Relaxed structures from a DFT study of these cases:
- interstitial Cl in PdAl (P213)
- Cl on Al's site in PdAl (P213)
- off-center Cl on Pd's site in PdAl (P213)

They can include metastable forms and reference structures, such as a clean host or a free molecule. Learned potentials proposed many of the starting structures, and made any amorphous part.

A periodic cell (Al108ClPd108), relaxed in r2SCAN:
217
Lattice="14.5972 0 0 0 14.5972 0 0 0 14.5972" pbc="T T T"
Pd 5.64 0.702 0.7
Pd 10.442 0.702 0.722
Al 6.585 3.202 0.73
Pd 5.585 5.595 0.705
Pd 10.442 5.588 0.707
Pd 0.709 10.47 0.729
Pd 5.598 10.453 0.716
Pd 10.446 10.452 0.72
Pd 0.716 0.632 0.75
Al 11.337 3.15 0.785
Al 6.549 8.062 0.75
Al 11.401 8.068 0.759
Al 1.743 8.173 0.77
Al 1.687 12.882 0.77
Al 6.57 12.905 0.75
Al 11.401 12.908 0.758
Pd 0.707 5.957 0.86
Al 1.937 2.668 1.461
Al 3.339 0.568 1.678
Al 8.067 0.749 1.684
Al 12.896 0.706 1.669
Pd 4.238 3.188 1.702
Pd 8.996 3.152 1.726
Al 8.057 5.631 1.674
Al 3.193 5.672 1.703
Al 12.86 5.696 1.727
Pd 4.174 8.046 1.721
Pd 9.008 8.022 1.709
Al 3.2 10.485 1.69
Al 8.058 10.484 1.676
Al 12.898 10.51 1.686
Pd 4.182 12.83 1.708
Pd 9.012 12.879 1.717
Pd 13.872 12.873 1.73
Pd 13.842 8.1 1.758
Pd 13.74 3.1 1.854
Pd 6.582 4.153 3.142
Pd 6.582 13.87 3.147
Al 5.639 1.672 3.186
Al 10.46 1.665 3.204
Pd 11.413 4.164 3.173
Al 5.625 6.546 3.185
Al 10.472 6.556 3.195
Pd 1.722 9.048 3.189
Pd 6.59 9.013 3.154
Pd 11.433 9.018 3.164
Al 0.752 11.413 3.209
Al 5.638 11.394 3.203
Al 10.478 11.405 3.195
Pd 1.709 13.862 3.174
Pd 11.428 13.866 3.162
Al 0.597 1.592 3.346
Pd 1.686 4.239 3.278
Al 0.746 6.648 3.298
Pd 3.122 1.723 4.087
Al 4.128 4.121 4.114
Al 8.961 4.112 4.122
Pd 8.015 6.578 4.141
Al 4.125 8.985 4.118
Al 8.974 8.975 4.115
Al 13.827 9.004 4.144
Pd 8.02 11.443 4.148
Al 4.116 13.828 4.119
Al 8.966 13.834 4.117
Al 13.82 13.813 4.135
Pd 8.013 1.71 4.151
Pd 12.813 1.672 4.209
Al 13.786 4.127 4.175
Pd 3.174 6.604 4.167
Pd 12.863 6.604 4.177
Pd 3.162 11.445 4.157
Pd 12.87 11.445 4.159
Pd 0.708 0.691 5.64
Pd 5.582 0.722 5.572
Pd 10.434 0.706 5.6
Al 6.544 3.191 5.615
Al 11.381 3.194 5.639
Pd 0.699 5.602 5.629
Pd 5.596 5.589 5.583
Pd 10.444 5.593 5.59
Al 1.684 8.07 5.645
Al 6.548 8.06 5.619
Al 11.394 8.068 5.639
Pd 0.717 10.461 5.605
Pd 5.592 10.453 5.593
Pd 10.448 10.455 5.591
Al 1.679 12.905 5.637
Al 6.543 12.92 5.622
Al 11.398 12.918 5.637
Al 1.668 3.173 5.655
Al 3.192 0.751 6.516
Al 8.047 0.754 6.542
Al 3.194 5.626 6.531
Al 8.058 5.627 6.539
Al 3.195 10.493 6.545
Al 8.059 10.491 6.543
Al 12.901 0.741 6.575
Pd 4.141 3.148 6.553
Pd 13.86 3.146 6.59
Pd 9.003 3.153 6.583
Al 12.904 5.632 6.565
Pd 4.157 8.027 6.579
Pd 9.006 8.021 6.581
Pd 13.873 8.024 6.59
Al 12.914 10.489 6.554
Pd 4.15 12.886 6.573
Pd 9.008 12.883 6.584
Pd 13.869 12.878 6.591
Al 5.627 1.677 8.038
Pd 6.585 4.147 8
Pd 11.437 4.147 8.022
Pd 1.716 4.158 8.008
Al 5.639 6.552 8.036
Pd 1.715 9.027 8.02
Pd 6.584 9.019 8.012
Pd 11.445 9.013 8.028
Pd 1.72 13.875 8.02
Pd 6.577 13.878 8.013
Pd 11.434 13.872 8.033
Al 0.752 1.672 8.05
Al 10.48 1.673 8.054
Al 10.487 6.549 8.055
Al 0.754 6.561 8.065
Al 0.755 11.414 8.063
Al 5.626 11.413 8.052
Al 10.485 11.405 8.061
Al 4.128 4.109 8.941
Pd 3.166 1.697 8.98
Pd 8.022 1.706 8.998
Pd 12.879 1.711 9.015
Al 8.971 4.113 8.971
Al 13.831 4.114 8.978
Pd 3.166 6.599 8.978
Pd 8.025 6.584 9.004
Pd 12.88 6.587 9.02
Al 4.118 8.994 8.961
Al 8.977 8.979 8.973
Al 13.841 8.984 8.975
Pd 8.02 11.443 9.008
Pd 12.883 11.446 9.017
Pd 3.154 11.452 9.006
Al 4.115 13.836 8.968
Al 8.967 13.835 8.974
Al 13.834 13.833 8.974
Pd 0.713 0.701 10.432
Pd 5.597 0.707 10.428
Pd 10.45 0.711 10.444
Al 1.645 3.146 10.363
Pd 0.708 5.603 10.427
Pd 5.622 5.589 10.416
Pd 10.449 5.594 10.441
Pd 5.59 10.457 10.444
Al 6.562 3.185 10.455
Al 11.386 3.18 10.461
Al 1.687 8.073 10.467
Al 6.557 8.069 10.475
Al 11.402 8.057 10.489
Pd 10.454 10.448 10.454
Pd 0.719 10.458 10.453
Al 1.684 12.915 10.485
Al 6.547 12.916 10.479
Al 11.406 12.912 10.49
Al 3.28 5.701 11.324
Al 8.052 0.739 11.392
Al 12.904 0.748 11.397
Al 3.198 0.758 11.4
Pd 4.218 3.104 11.379
Pd 8.985 3.132 11.423
Al 8.07 5.624 11.397
Al 12.928 5.618 11.408
Pd 9.007 8.027 11.441
Pd 13.872 8.042 11.436
Pd 4.17 8.056 11.434
Al 3.194 10.501 11.399
Al 8.058 10.492 11.4
Al 12.917 10.499 11.41
Pd 4.153 12.882 11.438
Pd 9.016 12.879 11.442
Pd 13.884 12.888 11.448
Pd 13.874 3.148 11.469
Pd 1.938 4.164 12.536
Pd 11.287 4.149 12.815
Al 0.735 1.54 12.865
Al 10.452 1.644 12.909
Al 5.637 1.665 12.899
Pd 6.589 4.146 12.856
Al 5.641 6.549 12.894
Al 0.788 6.59 12.856
Al 10.47 6.574 12.918
Pd 1.724 9.026 12.874
Pd 6.588 9.017 12.877
Pd 11.454 9.007 12.887
Al 0.755 11.403 12.92
Al 5.629 11.403 12.912
Al 10.485 11.398 12.918
Pd 1.74 13.84 12.883
Pd 6.586 13.866 12.875
Pd 11.439 13.866 12.88
Al 4.171 4.093 13.791
Al 8.935 4.108 13.848
Al 4.131 8.985 13.832
Al 8.976 8.977 13.839
Al 13.848 8.992 13.847
Al 4.138 13.809 13.829
Al 8.975 13.827 13.837
Al 13.829 13.814 13.847
Pd 3.173 1.673 13.895
Pd 8.021 1.697 13.869
Pd 12.848 1.689 13.867
Al 13.398 4.159 13.87
Pd 3.161 6.596 13.857
Pd 8.013 6.583 13.873
Pd 12.896 6.598 13.866
Pd 3.16 11.429 13.878
Pd 8.025 11.436 13.871
Pd 12.878 11.442 13.876
Cl 0.905 3.831 14.518

A periodic cell (Al107ClPd108), relaxed in r2SCAN:
216
Lattice="14.5972 0 0 0 14.5972 0 0 0 14.5972" pbc="T T T"
Pd 0.715 0.715 0.715
Pd 5.593 0.712 0.708
Pd 10.455 0.718 0.717
Al 1.642 3.187 0.724
Al 11.397 3.192 0.75
Pd 0.708 5.593 0.712
Pd 5.576 5.586 0.74
Pd 10.443 5.587 0.723
Al 1.674 8.068 0.745
Al 6.549 8.069 0.749
Pd 0.717 10.455 0.718
Pd 5.584 10.451 0.719
Pd 10.453 10.451 0.719
Al 1.675 12.913 0.746
Al 6.548 12.914 0.75
Al 6.547 3.189 0.756
Al 11.407 8.057 0.755
Al 11.41 12.918 0.754
Al 3.187 0.724 1.642
Pd 4.13 3.131 1.63
Al 3.146 5.646 1.608
Al 8.068 0.745 1.674
Al 12.913 0.746 1.675
Pd 9.011 3.149 1.713
Pd 13.857 3.142 1.708
Al 8.054 5.629 1.68
Al 12.906 5.628 1.674
Pd 4.145 8.012 1.724
Pd 9.014 8.02 1.721
Pd 13.88 8.019 1.714
Al 3.19 10.486 1.673
Al 8.064 10.495 1.672
Al 12.919 10.486 1.674
Pd 4.149 12.88 1.706
Pd 9.02 12.881 1.709
Pd 13.878 12.88 1.711
Al 5.646 1.608 3.146
Pd 1.63 4.13 3.131
Pd 1.713 9.011 3.149
Pd 1.708 13.857 3.142
Pd 6.596 13.852 3.145
Al 0.724 1.642 3.187
Al 10.486 1.673 3.19
Pd 11.438 4.144 3.151
Pd 6.631 4.16 3.162
Al 0.756 6.547 3.189
Al 10.498 6.546 3.191
Al 5.691 6.614 3.18
Pd 6.599 9.035 3.151
Pd 11.45 9.012 3.154
Al 0.75 11.397 3.192
Al 5.625 11.408 3.189
Al 10.489 11.406 3.191
Pd 11.443 13.874 3.153
Pd 3.131 1.63 4.13
Pd 8.012 1.724 4.145
Pd 12.88 1.706 4.149
Cl 4.098 4.098 4.098
Al 8.985 4.112 4.123
Al 13.82 4.105 4.125
Pd 12.892 6.574 4.149
Al 4.123 8.985 4.112
Al 8.988 8.982 4.114
Al 13.841 8.975 4.111
Pd 3.151 11.438 4.144
Pd 12.884 11.441 4.146
Al 4.125 13.82 4.105
Al 8.979 13.839 4.111
Al 13.836 13.831 4.11
Pd 3.162 6.631 4.16
Pd 8.041 6.589 4.155
Pd 8.025 11.445 4.151
Pd 0.712 0.708 5.593
Pd 5.586 0.74 5.576
Pd 10.451 0.719 5.584
Al 1.608 3.146 5.646
Al 11.408 3.189 5.625
Pd 0.74 5.576 5.586
Pd 5.629 5.629 5.629
Pd 10.461 5.588 5.589
Al 1.68 8.054 5.629
Al 6.554 8.072 5.626
Al 11.414 8.055 5.626
Pd 0.723 10.443 5.587
Pd 5.589 10.461 5.588
Pd 10.458 10.451 5.589
Al 1.674 12.906 5.628
Al 6.55 12.926 5.624
Al 11.408 12.918 5.622
Al 6.614 3.18 5.691
Al 8.069 0.749 6.549
Al 12.914 0.75 6.548
Al 3.189 0.756 6.547
Al 3.191 10.498 6.546
Al 8.061 10.491 6.546
Al 12.923 10.485 6.544
Pd 13.852 3.145 6.596
Pd 4.16 3.162 6.631
Pd 9.035 3.151 6.599
Al 8.072 5.626 6.554
Al 12.926 5.624 6.55
Al 3.18 5.691 6.614
Pd 4.155 8.041 6.589
Pd 9.017 8.02 6.582
Pd 13.883 8.015 6.58
Pd 4.149 12.892 6.574
Pd 9.017 12.883 6.582
Pd 13.877 12.88 6.582
Pd 1.724 4.145 8.012
Pd 6.589 4.155 8.041
Pd 11.445 4.151 8.025
Pd 1.721 9.014 8.02
Pd 6.582 9.017 8.02
Pd 11.447 9.012 8.019
Pd 1.714 13.88 8.019
Pd 6.58 13.883 8.015
Pd 11.445 13.874 8.02
Al 0.745 1.674 8.068
Al 5.629 1.68 8.054
Al 10.495 1.672 8.064
Al 0.749 6.549 8.069
Al 10.491 6.546 8.061
Al 5.626 6.554 8.072
Al 0.755 11.407 8.057
Al 5.626 11.414 8.055
Al 10.49 11.407 8.058
Pd 3.149 1.713 9.011
Pd 8.02 1.721 9.014
Pd 12.881 1.709 9.02
Al 4.112 4.123 8.985
Al 8.982 4.114 8.988
Al 13.839 4.111 8.979
Pd 3.151 6.599 9.035
Pd 8.02 6.582 9.017
Pd 12.883 6.582 9.017
Al 4.114 8.988 8.982
Al 8.978 8.978 8.978
Al 13.842 8.976 8.975
Pd 8.019 11.447 9.012
Pd 12.884 11.443 9.014
Pd 3.154 11.45 9.012
Al 4.111 13.841 8.975
Al 8.975 13.842 8.976
Al 13.84 13.837 8.977
Pd 5.587 0.723 10.443
Pd 0.718 0.717 10.455
Pd 10.451 0.719 10.453
Al 1.673 3.19 10.486
Al 6.546 3.191 10.498
Al 11.406 3.191 10.489
Pd 0.719 5.584 10.451
Pd 5.588 5.589 10.461
Pd 10.451 5.589 10.458
Al 1.672 8.064 10.495
Al 6.546 8.061 10.491
Al 11.407 8.058 10.49
Pd 0.719 10.453 10.451
Pd 5.589 10.458 10.451
Pd 10.454 10.454 10.454
Al 1.674 12.919 10.486
Al 6.544 12.923 10.485
Al 11.408 12.922 10.488
Al 3.192 0.75 11.397
Al 8.057 0.755 11.407
Al 12.918 0.754 11.41
Pd 4.144 3.151 11.438
Pd 13.874 3.153 11.443
Al 3.189 5.625 11.408
Al 8.055 5.626 11.414
Al 12.918 5.622 11.408
Pd 4.151 8.025 11.445
Pd 9.012 8.019 11.447
Pd 13.874 8.02 11.445
Al 3.191 10.489 11.406
Al 8.058 10.49 11.407
Al 12.922 10.488 11.408
Pd 4.146 12.884 11.441
Pd 9.014 12.884 11.443
Pd 13.876 12.884 11.445
Pd 9.012 3.154 11.45
Al 0.746 1.675 12.913
Al 5.628 1.674 12.906
Al 10.486 1.674 12.919
Pd 1.706 4.149 12.88
Pd 6.574 4.149 12.892
Pd 11.441 4.146 12.884
Al 0.75 6.548 12.914
Al 10.485 6.544 12.923
Al 5.624 6.55 12.926
Pd 1.709 9.02 12.881
Pd 6.582 9.017 12.883
Pd 11.443 9.014 12.884
Al 0.754 11.41 12.918
Al 5.622 11.408 12.918
Al 10.488 11.408 12.922
Pd 1.711 13.878 12.88
Pd 6.582 13.877 12.88
Pd 11.445 13.876 12.884
Al 4.105 4.125 13.82
Al 8.975 4.111 13.841
Al 13.831 4.11 13.836
Al 4.111 8.979 13.839
Al 8.976 8.975 13.842
Al 13.837 8.977 13.84
Al 4.11 13.836 13.831
Al 8.977 13.84 13.837
Al 13.837 13.837 13.837
Pd 3.142 1.708 13.857
Pd 8.019 1.714 13.88
Pd 12.88 1.711 13.878
Pd 3.145 6.596 13.852
Pd 8.015 6.58 13.883
Pd 12.88 6.582 13.877
Pd 3.153 11.443 13.874
Pd 8.02 11.445 13.874
Pd 12.884 11.445 13.876

A periodic cell (Al108ClPd107), relaxed in r2SCAN:
216
Lattice="14.5972 0 0 0 14.5972 0 0 0 14.5972" pbc="T T T"
Pd 5.626 0.726 0.691
Pd 10.422 0.722 0.7
Al 6.561 3.208 0.749
Al 11.409 3.191 0.74
Al 1.809 3.42 0.737
Pd 0.691 5.626 0.726
Pd 5.592 5.6 0.72
Pd 10.45 5.584 0.717
Al 11.401 8.057 0.749
Pd 0.7 10.422 0.722
Pd 10.447 10.45 0.713
Pd 5.573 10.464 0.719
Al 1.635 12.826 0.748
Al 11.393 12.917 0.74
Al 1.678 8.056 0.76
Al 6.547 8.068 0.755
Al 6.535 12.917 0.752
Cl 1.133 1.133 1.133
Al 12.826 0.748 1.635
Al 8.056 0.76 1.678
Pd 4.168 3.171 1.713
Pd 9.014 3.16 1.711
Pd 13.833 3.228 1.73
Al 8.058 5.63 1.675
Al 3.21 5.669 1.706
Al 12.887 5.656 1.681
Pd 4.154 8.033 1.713
Pd 9.01 8.023 1.71
Pd 13.869 8.024 1.721
Al 3.182 10.472 1.675
Al 8.05 10.492 1.672
Al 12.906 10.478 1.676
Pd 4.101 12.886 1.701
Pd 9.007 12.884 1.71
Pd 13.858 12.889 1.704
Al 3.42 0.737 1.809
Pd 6.572 13.88 3.145
Al 5.669 1.706 3.21
Al 10.472 1.675 3.182
Pd 1.713 4.168 3.171
Pd 6.581 4.16 3.154
Pd 11.411 4.162 3.165
Al 0.749 6.561 3.208
Al 5.627 6.554 3.193
Al 10.474 6.551 3.193
Pd 1.711 9.014 3.16
Pd 6.579 9.021 3.152
Pd 11.438 9.002 3.153
Al 0.74 11.409 3.191
Al 5.613 11.414 3.188
Al 10.481 11.398 3.182
Pd 1.73 13.833 3.228
Pd 11.426 13.864 3.152
Al 0.737 1.809 3.42
Pd 12.886 1.701 4.101
Al 4.12 4.12 4.12
Al 8.963 4.114 4.119
Al 13.817 4.136 4.134
Pd 8.016 6.583 4.149
Pd 12.877 6.576 4.147
Al 4.119 8.963 4.114
Al 8.971 8.977 4.11
Al 13.833 8.976 4.115
Pd 8.015 11.446 4.141
Pd 12.869 11.435 4.142
Al 4.134 13.817 4.136
Al 8.965 13.839 4.109
Al 13.845 13.833 4.095
Pd 3.171 1.713 4.168
Pd 8.033 1.713 4.154
Pd 3.154 6.581 4.16
Pd 3.165 11.411 4.162
Pd 0.726 0.691 5.626
Pd 5.6 0.72 5.592
Pd 10.464 0.719 5.573
Al 6.554 3.193 5.627
Al 11.414 3.188 5.613
Pd 0.72 5.592 5.6
Pd 5.591 5.591 5.591
Pd 10.448 5.59 5.588
Al 1.675 8.058 5.63
Al 6.546 8.058 5.626
Al 11.405 8.053 5.626
Pd 5.588 10.448 5.59
Pd 10.452 10.448 5.58
Pd 0.717 10.45 5.584
Al 6.55 12.916 5.624
Al 11.411 12.916 5.621
Al 1.706 3.21 5.669
Al 1.681 12.887 5.656
Al 8.068 0.755 6.547
Al 12.917 0.752 6.535
Al 8.058 5.626 6.546
Al 12.916 5.624 6.55
Al 8.061 10.487 6.541
Al 12.916 10.482 6.541
Al 3.208 0.749 6.561
Pd 13.88 3.145 6.572
Pd 4.16 3.154 6.581
Pd 9.021 3.152 6.579
Al 3.193 5.627 6.554
Pd 4.149 8.016 6.583
Pd 9.014 8.015 6.579
Pd 13.876 8.017 6.583
Al 3.193 10.474 6.551
Pd 4.147 12.877 6.576
Pd 9.016 12.884 6.574
Pd 13.873 12.877 6.574
Al 10.492 1.672 8.05
Pd 6.583 4.149 8.016
Pd 11.446 4.141 8.015
Pd 1.713 4.154 8.033
Pd 1.71 9.01 8.023
Pd 6.579 9.014 8.015
Pd 11.442 9.009 8.018
Pd 1.721 13.869 8.024
Pd 6.583 13.876 8.017
Pd 11.443 13.875 8.015
Al 0.76 1.678 8.056
Al 5.63 1.675 8.058
Al 0.755 6.547 8.068
Al 5.626 6.546 8.058
Al 10.487 6.541 8.061
Al 0.749 11.401 8.057
Al 5.626 11.405 8.053
Al 10.483 11.403 8.053
Pd 3.16 1.711 9.014
Pd 8.023 1.71 9.01
Pd 12.884 1.71 9.007
Al 4.114 4.119 8.963
Al 8.977 4.11 8.971
Al 13.839 4.109 8.965
Pd 3.152 6.579 9.021
Pd 8.015 6.579 9.014
Pd 12.884 6.574 9.016
Al 4.11 8.971 8.977
Al 8.973 8.973 8.973
Al 13.834 8.972 8.977
Pd 3.153 11.438 9.002
Pd 8.018 11.442 9.009
Pd 12.879 11.44 9.007
Al 4.115 13.833 8.976
Al 8.977 13.834 8.972
Al 13.834 13.829 8.967
Pd 0.722 0.7 10.422
Pd 10.45 0.713 10.447
Pd 5.59 5.588 10.448
Pd 0.713 10.447 10.45
Pd 10.449 10.449 10.449
Pd 5.58 10.452 10.448
Pd 5.584 0.717 10.45
Al 1.675 3.182 10.472
Al 6.551 3.193 10.474
Al 11.398 3.182 10.481
Pd 0.719 5.573 10.464
Pd 10.448 5.58 10.452
Al 1.672 8.05 10.492
Al 6.541 8.061 10.487
Al 11.403 8.053 10.483
Al 1.676 12.906 10.478
Al 6.541 12.916 10.482
Al 11.407 12.915 10.487
Al 3.191 0.74 11.409
Al 8.057 0.749 11.401
Al 12.917 0.74 11.393
Pd 4.162 3.165 11.411
Pd 9.002 3.153 11.438
Pd 13.864 3.152 11.426
Al 3.188 5.613 11.414
Al 8.053 5.626 11.405
Al 12.916 5.621 11.411
Pd 4.141 8.015 11.446
Pd 9.009 8.018 11.442
Pd 13.875 8.015 11.443
Al 3.182 10.481 11.398
Al 8.053 10.483 11.403
Al 12.915 10.487 11.407
Pd 4.142 12.869 11.435
Pd 9.007 12.879 11.44
Pd 13.877 12.879 11.446
Al 0.748 1.635 12.826
Al 5.656 1.681 12.887
Al 10.478 1.676 12.906
Pd 1.701 4.101 12.886
Pd 6.576 4.147 12.877
Pd 11.435 4.142 12.869
Al 0.752 6.535 12.917
Al 5.624 6.55 12.916
Al 10.482 6.541 12.916
Pd 1.71 9.007 12.884
Pd 6.574 9.016 12.884
Pd 11.44 9.007 12.879
Al 0.74 11.393 12.917
Al 5.621 11.411 12.916
Al 10.487 11.407 12.915
Pd 1.704 13.858 12.889
Pd 6.574 13.873 12.877
Pd 11.446 13.877 12.879
Pd 3.228 1.73 13.833
Al 4.136 4.134 13.817
Al 8.976 4.115 13.833
Al 13.833 4.095 13.845
Al 4.109 8.965 13.839
Al 8.972 8.977 13.834
Al 13.829 8.967 13.834
Al 4.095 13.845 13.833
Al 8.967 13.834 13.829
Pd 8.024 1.721 13.869
Pd 12.889 1.704 13.858
Pd 3.145 6.572 13.88
Pd 8.017 6.583 13.876
Pd 12.877 6.574 13.873
Pd 3.152 11.426 13.864
Pd 8.015 11.443 13.875
Pd 12.879 11.446 13.877
Al 13.872 13.872 13.872
